Relaxed crystal structures

KTaP2O6(P2O7) (P212121), relaxed in r2SCAN:
{"group": "P2_12_12_1", "cell": {"a": 7.073, "b": 8.453, "c": 17.974}, "sites": [["K", "4a", 0.2401, 0.2007, 0.024], ["Ta", "4a", 0.2273, 0.7812, 0.7906], ["P", "4a", 0.0587, 0.7869, 0.073], ["P", "4a", 0.0804, 0.392, 0.5729], ["P", "4a", 0.0993, 0.8419, 0.3207], ["P", "4a", 0.0984, 0.4006, 0.8344], ["O", "4a", 0.0087, 0.2689, 0.5119], ["O", "4a", 0.0053, 0.8326, 0.8543], ["O", "4a", 0.0422, 0.557, 0.5544], ["O", "4a", 0.0523, 0.8415, 0.4], ["O", "4a", 0.0682, 0.3005, 0.2316], ["O", "4a", 0.0832, 0.8321, 0.7023], ["O", "4a", 0.0988, 0.399, 0.9158], ["O", "4a", 0.1167, 0.2394, 0.3827], ["O", "4a", 0.1347, 0.563, 0.7975], ["O", "4a", 0.1498, 0.9363, 0.0919], ["O", "4a", 0.1851, 0.9973, 0.2905], ["O", "4a", 0.1978, 0.6386, 0.0787], ["O", "4a", 0.2436, 0.7074, 0.2961]]}

KGe3TaO9 (P-6c2), relaxed in r2SCAN:
{"group": "P-6c2", "cell": {"a": 6.99, "c": 10.216}, "sites": [["K", "2e", "2/3", "1/3", 0], ["Ta", "2c", "1/3", "2/3", 0], ["Ge", "6k", 0.0723, 0.2904, 0.25], ["O", "6k", 0.2654, 0.1996, 0.25], ["O", "12l", 0.0957, 0.4399, 0.1099]]}

KTa3O5F6 (P-62m), relaxed in r2SCAN:
{"group": "P-62m", "cell": {"a": 6.238, "c": 6.99}, "sites": [["K", "1b", 0, 0, 0.5], ["Ta", "3f", 0.3613, 0, 0], ["O", "3f", 0.7521, 0, 0], ["O", "2c", "1/3", "2/3", 0], ["F", "6i", 0.3728, 0, 0.2727]]}

KTa3O5F6 (R32), relaxed in r2SCAN:
{"group": "R32", "cell": {"a": 6.247, "c": 23.046}, "sites": [["K", "3b", 0, 0, 0.5], ["Ta", "9d", 0.3583, 0, 0], ["O", "9d", 0.7559, 0, 0], ["O", "6c", 0, 0, 0.3277], ["F", "18f", 0.3859, -0.0205, 0.0821]]}

K4Ta4Si3O18 (P-43m), relaxed in r2SCAN:
{"group": "P-43m", "cell": {"a": 7.353}, "sites": [["K", "4e", 0.7197, 0.7197, 0.7197], ["Ta", "4e", 0.1808, 0.1808, 0.1808], ["Si", "3c", 0, 0.5, 0.5], ["O", "6f", 0.2636, 0, 0], ["O", "12i", 0.3674, 0.3674, 0.1129]]}

KTa4O9F3 (P213), relaxed in r2SCAN:
{"group": "P2_13", "cell": {"a": 10.568}, "sites": [["K", "4a", 0.5771, 0.5771, 0.5771], ["Ta", "4a", 0.1286, 0.1286, 0.1286], ["Ta", "12b", 0.3707, 0.3802, 0.1033], ["O", "12b", 0.1844, 0.0034, -0.0044], ["O", "12b", 0.8119, -0.0057, 0.004], ["O", "12b", 0.0646, 0.251, 0.2487], ["F", "12b", 0.4295, 0.2499, 0.2476]]}

KTa4O8F5 (C2221), relaxed in r2SCAN:
{"group": "C222_1", "cell": {"a": 10.291, "b": 10.129, "c": 10.126}, "sites": [["K", "4a", 0.7427, 0, 0], ["Ta", "8c", 0.3831, 0.1223, 0.1144], ["Ta", "8c", 0.1241, 0.8787, 0.1304], ["O", "4a", 0.2341, 0, 0], ["O", "4a", 0.474, 0, 0], ["O", "8c", 0.3191, 0.2631, 0.2365], ["O", "8c", 0.5118, 0.2521, 0.0606], ["O", "4b", 0, 0.5712, 0.25], ["O", "4b", 0, 0.9502, 0.25], ["F", "4a", 0.0061, 0, 0], ["F", "8c", 0.272, 0.2316, -0.0219], ["F", "8c", 0.2577, 0.0098, 0.2337]]}

KTa3O5F6 (P-6), relaxed in r2SCAN:
{"group": "P-6", "cell": {"a": 10.848, "c": 7.558}, "sites": [["K", "3k", 0.9974, 0.3275, 0.5], ["Ta", "3j", 0.7823, 0.8922, 0], ["Ta", "3j", 0.7891, 0.2463, 0], ["Ta", "3j", 0.4184, 0.8794, 0], ["O", "3j", 0.8107, 0.077, 0], ["O", "3j", 0.5755, 0.086, 0], ["O", "3j", 0.5766, 0.8314, 0], ["O", "3j", 0.0004, 0.3255, 0], ["O", "1a", 0, 0, 0], ["O", "1c", "1/3", "2/3", 0], ["O", "1e", "2/3", "1/3", 0], ["F", "6l", 0.7962, 0.8707, 0.2487], ["F", "6l", 0.7976, 0.258, 0.2523], ["F", "6l", 0.401, 0.8732, 0.2516]]}

KTa4O9F3 (P213), relaxed in PBEsol:
{"group": "P2_13", "cell": {"a": 10.548}, "sites": [["K", "4a", 0.5635, 0.5635, 0.5635], ["Ta", "4a", 0.1142, 0.1142, 0.1142], ["Ta", "12b", 0.3926, 0.3836, 0.1415], ["O", "12b", 0.1891, -0.0014, 0.0031], ["O", "12b", 0.8137, 0.013, -0.0018], ["F", "12b", 0.0696, 0.2604, 0.2388], ["O", "12b", 0.4351, 0.2493, 0.2552]]}

K2Ta3O4F9 (P-6m2), relaxed in r2SCAN:
{"group": "P-6m2", "cell": {"a": 7.31, "c": 11.483}, "sites": [["K", "2i", "2/3", "1/3", 0.1692], ["K", "2h", "1/3", "2/3", 0.3235], ["Ta", "3j", 0.1634, 0.8366, 0], ["Ta", "3k", 0.8298, 0.1702, 0.5], ["O", "1a", 0, 0, 0], ["O", "1f", "2/3", "1/3", 0.5], ["O", "3j", 0.4518, 0.5482, 0], ["O", "3k", 0.118, 0.882, 0.5], ["F", "3j", 0.8199, 0.1801, 0], ["F", "3k", 0.4853, 0.5147, 0.5], ["F", "6n", 0.1613, 0.8387, 0.1669], ["F", "6n", 0.8131, 0.1869, 0.3343]]}

K3Ta(O2)4 (I-42m), relaxed in r2SCAN:
{"group": "I-42m", "cell": {"a": 6.812, "c": 7.767}, "sites": [["K", "2b", 0, 0, 0.5], ["K", "4d", 0, 0.5, 0.25], ["Ta", "2a", 0, 0, 0], ["O", "8i", 0.1399, 0.1399, 0.1904], ["O", "8i", 0.2127, 0.2127, 0.0204]]}
